Relaxed surfaces of K2LiGaF6 (Fm-3m)

Miller indices refer to the conventional cell with roughly a = 7.9 Å. A slab's termination, or an adsorbate's site, needn't be the most stable one. Unless it was free, the lattice is the bulk crystal's, which may come from another functional.

A (111) slab (36 F, 6 Ga, 12 K and 6 Li atoms), relaxed in r2SCAN:
60
Lattice="5.6038 0 0 0 9.7061 0 0 0 29.2864" pbc="T T F"
Li 0 0.008 8.358
F 1.464 0.813 8.867
F 4.139 0.813 8.867
F 2.802 3.126 8.944
K 0 3.424 8.902
F 1.332 5.752 9.039
F 4.271 5.752 9.039
K 2.802 7.925 8.996
F 0 8.078 8.976
Ga 2.802 1.623 9.986
Ga 0 6.482 10.086
F 2.802 0.062 11.064
F 1.44 2.354 11.11
F 4.164 2.354 11.11
K 2.802 4.83 11.118
F 0 4.93 11.218
F 1.329 7.296 11.193
F 4.275 7.296 11.193
K 0 0.016 11.317
Li 0 3.264 12.34
Li 2.802 8.055 12.37
K 2.802 1.631 13.465
F 1.463 4.069 13.546
F 4.141 4.069 13.546
F 2.802 6.403 13.544
K 0 6.459 13.507
F 1.349 8.941 13.547
F 4.255 8.941 13.547
F 0 1.554 13.553
Ga 0 0 14.643
Ga 2.802 4.853 14.643
F 1.349 0.765 15.739
F 4.255 0.765 15.739
F 2.802 3.303 15.742
F 1.463 5.637 15.74
F 4.141 5.637 15.74
F 0 8.152 15.734
K 0 3.247 15.78
K 2.802 8.075 15.821
Li 2.802 1.651 16.916
Li 0 6.442 16.946
K 0 9.69 17.97
F 1.329 2.41 18.094
F 4.275 2.41 18.094
F 0 4.776 18.069
K 2.802 4.876 18.168
F 1.44 7.352 18.176
F 4.164 7.352 18.176
F 2.802 9.644 18.223
Ga 0 3.224 19.2
Ga 2.802 8.083 19.3
F 1.332 3.954 20.248
F 4.271 3.954 20.248
F 0 1.628 20.31
K 2.802 1.781 20.29
F 2.802 6.58 20.343
K 0 6.282 20.385
F 1.464 8.894 20.419
F 4.139 8.894 20.419
Li 0 9.698 20.928

A (111) slab (18 F, 3 Ga, 6 K and 3 Li atoms), relaxed in r2SCAN with the first 10 atoms held:
30
Lattice="5.6038 0 0 -2.8019 4.853 0 0 0 28.1426" pbc="T T F"
Li 0 3.235 12.355
F 0 1.551 13.547
K 2.802 1.618 13.499
F -1.459 4.078 13.547
F 1.459 4.078 13.547
Ga 0 0 14.643
F 1.343 0.775 15.74
F 4.261 0.775 15.74
F 2.802 3.302 15.74
K 0 3.235 15.787
Li 0 0 8.286
F 1.472 0.85 8.744
F 4.132 0.85 8.744
F 2.802 3.154 8.744
K 0 3.235 8.896
Ga 2.802 1.618 9.909
F 2.802 0.053 10.932
F 1.447 2.4 10.932
F 4.157 2.4 10.932
K 0 0 11.455
Li 2.802 1.618 17.268
F -1.328 2.468 18.064
F 1.328 2.468 18.064
F 0 4.769 18.064
K 0 0 18.298
Ga 0 3.235 19.269
F 0 1.688 20.276
F -1.34 4.009 20.276
F 1.34 4.009 20.276
K 2.802 1.618 20.626

A (110) slab (24 F, 4 Ga, 8 K and 4 Li atoms), relaxed in r2SCAN:
40
Lattice="5.6038 0 0 0 7.925 0 0 0 26.6518" pbc="T T F"
F 1.423 0 7.896
F 4.18 0 7.896
K 0 1.827 9.037
K 0 6.098 9.037
Ga 2.802 0 9.081
F 2.802 1.987 9.182
F 2.802 5.938 9.182
Li 2.802 3.962 9.488
F 1.485 0 10.514
F 4.119 0 10.514
F 1.3 3.962 10.514
F 4.304 3.962 10.514
Li 0 0 11.885
K 2.802 1.928 11.94
F 0 2.069 11.9
Ga 0 3.962 11.9
F 0 5.856 11.9
K 2.802 5.997 11.94
F 1.357 3.962 13.218
F 4.247 3.962 13.218
F 1.445 0 13.434
F 4.159 0 13.434
K 0 2.035 14.712
K 0 5.89 14.712
Ga 2.802 0 14.752
F 2.802 1.893 14.752
Li 2.802 3.962 14.767
F 2.802 6.032 14.752
F 1.502 0 16.138
F 4.102 0 16.138
F 1.317 3.962 16.138
F 4.287 3.962 16.138
Li 0 0 17.164
F 0 1.975 17.47
F 0 5.95 17.47
K 2.802 2.135 17.615
Ga 0 3.962 17.57
K 2.802 5.79 17.615
F 1.378 3.962 18.755
F 4.225 3.962 18.755

A (100) slab (18 F, 3 Ga, 6 K and 3 Li atoms), relaxed in r2SCAN:
30
Lattice="5.6038 0 0 0 5.6038 0 0 0 27.4474" pbc="T T F"
F 2.802 2.802 7.82
K 2.802 0 7.924
F 1.469 1.413 9.731
F 4.135 1.413 9.731
Ga 2.802 2.802 9.677
F 1.469 4.191 9.731
F 4.135 4.191 9.731
Li 0 0 9.978
F 2.802 2.802 11.592
K 2.802 0 11.74
K 0 2.802 11.659
F 0 0 11.831
Ga 0 0 13.724
F 1.341 1.342 13.724
F 4.263 1.342 13.724
Li 2.802 2.802 13.724
F 1.341 4.262 13.724
F 4.263 4.262 13.724
F 0 0 15.616
K 2.802 0 15.708
K 0 2.802 15.788
F 2.802 2.802 15.855
Li 0 0 17.469
F 1.469 1.413 17.716
F 4.135 1.413 17.716
F 1.469 4.191 17.716
F 4.135 4.191 17.716
Ga 2.802 2.802 17.771
K 2.802 0 19.523
F 2.802 2.802 19.627

A (210) slab (36 F, 6 Ga, 12 K and 6 Li atoms), relaxed in r2SCAN with the first 30 atoms held:
60
Lattice="7.925 0 0 -3.9625 8.8604 0 0 0 26.9687" pbc="T T F"
F 0 0.923 11.178
F 3.962 0.849 11.324
F -2.063 5.316 11.251
Li 0 5.316 11.251
F 2.063 5.316 11.251
Ga 3.962 5.316 11.251
K 1.981 2.658 12.137
K 5.944 2.658 12.137
F 3.962 7.015 12.1
F 0 7.162 12.174
F 3.962 4.467 12.95
Li 0 0 13.023
F 2.063 0 13.023
Ga 3.962 0 13.023
F 5.862 0 13.023
F 0 4.394 13.096
F 3.962 1.699 13.872
F 0 1.845 13.946
K -1.981 6.202 13.909
K 1.981 6.202 13.909
F 0 8.011 14.722
Ga 0 3.544 14.795
F 1.899 3.544 14.795
Li 3.962 3.544 14.795
F 6.026 3.544 14.795
F 3.962 7.938 14.868
F 0 5.243 15.645
K 1.981 0.886 15.681
K 5.944 0.886 15.681
F 3.962 5.389 15.718
F 0 2.811 7.9
F 0 0.09 8.69
K -1.807 4.511 8.725
K 1.807 4.511 8.725
Ga 0 1.755 9.43
F 1.988 1.803 9.488
F 5.937 1.803 9.488
F 3.962 6.06 9.525
F 0 6.202 9.456
Li 3.962 1.882 9.814
K -2.008 7.926 10.268
K 2.008 7.926 10.268
F 0 3.421 10.411
F 3.962 3.612 10.378
Li 0 7.245 16.421
F 3.962 2.66 16.547
F -2.024 7.063 16.519
F 2.024 7.063 16.519
F 0 2.763 16.553
Ga 3.962 7.101 16.601
F 3.962 8.83 17.3
K 2.11 4.498 17.519
K 5.815 4.498 17.519
F 3.962 0.082 17.575
Li 0 1.559 18.059
Ga 3.962 1.799 18.201
F 3.962 6.197 18.197
F 2.064 1.782 18.285
F 5.86 1.782 18.285
F 3.962 3.245 19.265
